Relaxed crystal structures

LiCaAlN2 (P21/c), relaxed in r2SCAN:
{"group": "P2_1/c", "cell": {"a": 5.751, "b": 6.844, "c": 5.783, "beta": 90.19}, "sites": [["Ca", "4e", 0.0277, 0.1284, 0.241], ["Al", "4e", 0.6205, 0.1398, 0.5736], ["Li", "4e", 0.632, 0.599, 0.5914], ["N", "4e", 0.2884, 0.1067, 0.5656], ["N", "4e", 0.2686, 0.647, 0.6072]]}

Li3CaYSiN4 (C2/m), relaxed in r2SCAN:
{"group": "C2/m", "cell": {"a": 11.836, "b": 6.799, "c": 5.517, "beta": 90.15}, "sites": [["Ca", "2a", 0, 0, 0], ["Ca", "2b", 0, 0.5, 0], ["Y", "4e", 0.25, 0.25, 0], ["Si", "4i", 0.3338, 0, 0.615], ["Li", "4i", 0.8377, 0, 0.6133], ["Li", "8j", 0.0797, 0.251, 0.6223], ["N", "4i", 0.3293, 0, 0.295], ["N", "4i", 0.1874, 0, 0.7442], ["N", "8j", 0.4033, 0.219, 0.7341]]}

Li6BaCa3P2N8 (P-3m1), relaxed in r2SCAN:
{"group": "P-3m1", "cell": {"a": 6.917, "c": 5.639}, "sites": [["Ba", "1a", 0, 0, 0], ["Ca", "3e", 0.5, 0, 0], ["P", "2d", "1/3", "2/3", 0.6223], ["Li", "6i", 0.8275, 0.1725, 0.6127], ["N", "2d", "1/3", "2/3", 0.325], ["N", "6i", 0.1989, 0.8011, 0.7287]]}

Li3SrCaPN4 (P21), relaxed in r2SCAN:
{"group": "P2_1", "cell": {"a": 6.096, "b": 7.004, "c": 5.695, "beta": 92.02}, "sites": [["Ca", "2a", 0.4807, 0.02, 0.0727], ["Sr", "2a", 0.968, 0.232, 0.0488], ["P", "2a", 0.31, 0.219, 0.6459], ["Li", "2a", 0.4106, 0.8367, 0.5907], ["Li", "2a", 0.7729, 0.0091, 0.6035], ["Li", "2a", 0.8877, 0.4694, 0.5867], ["N", "2a", 0.2969, 0.216, 0.353], ["N", "2a", 0.5794, 0.2241, 0.7388], ["N", "2a", 0.1933, 0.0213, 0.7509], ["N", "2a", 0.184, 0.4176, 0.7403]]}

Li6BaCa3P2N8 (P21/c), relaxed in r2SCAN:
{"group": "P2_1/c", "cell": {"a": 5.675, "b": 7.141, "c": 12.501, "beta": 91.17}, "sites": [["Li", "4e", 0.4015, 0.2379, 0.1382], ["Li", "4e", 0.4173, 0.0908, 0.8156], ["Li", "4e", 0.4354, 0.6776, 0.0363], ["Ba", "2a", 0, 0, 0], ["Ca", "2c", 0, 0, 0.5], ["Ca", "4e", 0.0722, 0.7147, 0.2389], ["P", "4e", 0.3527, 0.0129, 0.3333], ["N", "4e", 0.2465, 0.2039, 0.3966], ["N", "4e", 0.2527, 0.011, 0.2055], ["N", "4e", 0.2612, 0.6852, 0.8973], ["N", "4e", 0.3544, 0.5118, 0.1619]]}

Li6SrCa3P2N8 (P21/c), relaxed in HSEsol:
{"group": "P2_1/c", "cell": {"a": 5.644, "b": 6.953, "c": 12.155, "beta": 91.27}, "sites": [["Li", "4e", 0.3967, 0.2408, 0.1334], ["Li", "4e", 0.415, 0.0814, 0.8177], ["Li", "4e", 0.4309, 0.6877, 0.0389], ["Sr", "2a", 0, 0, 0], ["Ca", "2c", 0, 0, 0.5], ["Ca", "4e", 0.0719, 0.7152, 0.2385], ["P", "4e", 0.3503, 0.015, 0.3335], ["N", "4e", 0.2442, 0.21, 0.3992], ["N", "4e", 0.2493, 0.013, 0.2025], ["N", "4e", 0.2604, 0.6884, 0.8983], ["N", "4e", 0.3582, 0.5156, 0.1623]]}

LiCaAlN2 (P2/m), relaxed in HSEsol:
{"group": "P2/m", "cell": {"a": 5.913, "b": 3.255, "c": 5.753, "beta": 88.91}, "sites": [["Ca", "1d", 0.5, 0, 0], ["Ca", "1b", 0, 0.5, 0], ["Al", "2n", 0.3276, 0.5, 0.62], ["Li", "2m", 0.8415, 0, 0.637], ["N", "2n", 0.6414, 0.5, 0.7092], ["N", "2m", 0.1819, 0, 0.735]]}

LiCaAlN2 (P21/c), relaxed in r2SCAN:
{"group": "P2_1/c", "cell": {"a": 5.78, "b": 6.819, "c": 11.524, "beta": 90.41}, "sites": [["Ca", "2a", 0, 0, 0], ["Ca", "2c", 0, 0.5, 0], ["Ca", "4e", 0.0276, 0.2546, 0.2455], ["Al", "4e", 0.6187, 0.0259, 0.1676], ["Al", "4e", 0.6222, 0.2546, 0.4124], ["Li", "4e", 0.6344, 0.4882, 0.1637], ["Li", "4e", 0.6344, 0.7642, 0.4216], ["N", "4e", 0.289, 0.9936, 0.1626], ["N", "4e", 0.2649, 0.5317, 0.1726], ["N", "4e", 0.2917, 0.2761, 0.4053], ["N", "4e", 0.2694, 0.7426, 0.4264]]}

LiCaAlN2 (P-1), relaxed in r2SCAN:
{"group": "P-1", "cell": {"a": 5.771, "b": 6.828, "c": 8.79, "alpha": 100.21, "beta": 90.29, "gamma": 90.4}, "sites": [["Ca", "1a", 0, 0, 0], ["Ca", "1c", 0, 0.5, 0], ["Ca", "2i", 0.0253, 0.3329, 0.328], ["Ca", "2i", 0.9725, 0.8326, 0.3397], ["Al", "2i", 0.6192, 0.0773, 0.221], ["Al", "2i", 0.3774, 0.7802, 0.1176], ["Al", "2i", 0.6194, 0.3737, 0.5524], ["Li", "2i", 0.6322, 0.5386, 0.2206], ["Li", "2i", 0.3652, 0.2887, 0.1043], ["Li", "2i", 0.6341, 0.9127, 0.5575], ["N", "2i", 0.2881, 0.0424, 0.2161], ["N", "2i", 0.2654, 0.5841, 0.2318], ["N", "2i", 0.7082, 0.8048, 0.1264], ["N", "2i", 0.7309, 0.2664, 0.0971], ["N", "2i", 0.2893, 0.4032, 0.5437], ["N", "2i", 0.2678, 0.8674, 0.5684]]}

LiCaAlN2 (Pmc21), relaxed in r2SCAN:
{"group": "Pmc2_1", "cell": {"a": 3.24, "b": 8.464, "c": 8.068}, "sites": [["Ca", "2a", 0, 0.0819, 0.2625], ["Ca", "2b", 0.5, 0.4438, 0.746], ["Al", "2a", 0, 0.3471, 0.0331], ["Al", "2a", 0, 0.787, 0.0989], ["Li", "2b", 0.5, 0.1359, 0.9422], ["Li", "2b", 0.5, 0.6795, 0.903], ["N", "2a", 0, 0.428, 0.509], ["N", "2a", 0, 0.7647, 0.3287], ["N", "2b", 0.5, 0.1119, 0.5168], ["N", "2b", 0.5, 0.7189, 0.6464]]}

Li4Ca3Si2N6 (C2/m), relaxed in r2SCAN:
{"group": "C2/m", "cell": {"a": 5.775, "b": 9.679, "c": 5.958, "beta": 90.55}, "sites": [["Li", "8j", 0.1394, 0.3244, 0.8744], ["Ca", "2a", 0, 0, 0], ["Ca", "4h", 0, 0.1856, 0.5], ["Si", "4i", 0.3818, 0, 0.6693], ["N", "4i", 0.3071, 0, 0.3676], ["N", "8j", 0.2146, 0.3506, 0.2093]]}

Li4Ca3Si2N6 (P-1), relaxed in r2SCAN:
{"group": "P-1", "cell": {"a": 5.788, "b": 5.776, "c": 6.575, "alpha": 65.8, "beta": 116.88, "gamma": 119.05}, "sites": [["Ca", "1b", 0, 0, 0.5], ["Ca", "2i", 0.6747, 0.3396, 0.516], ["Si", "2i", 0.2221, 0.1383, 0.1265], ["Li", "2i", 0.8649, 0.4358, 0.116], ["Li", "2i", 0.5308, 0.7989, 0.1214], ["N", "2i", 0.2437, 0.3797, 0.237], ["N", "2i", 0.5371, 0.0927, 0.2318], ["N", "2i", 0.9361, 0.8109, 0.1888]]}
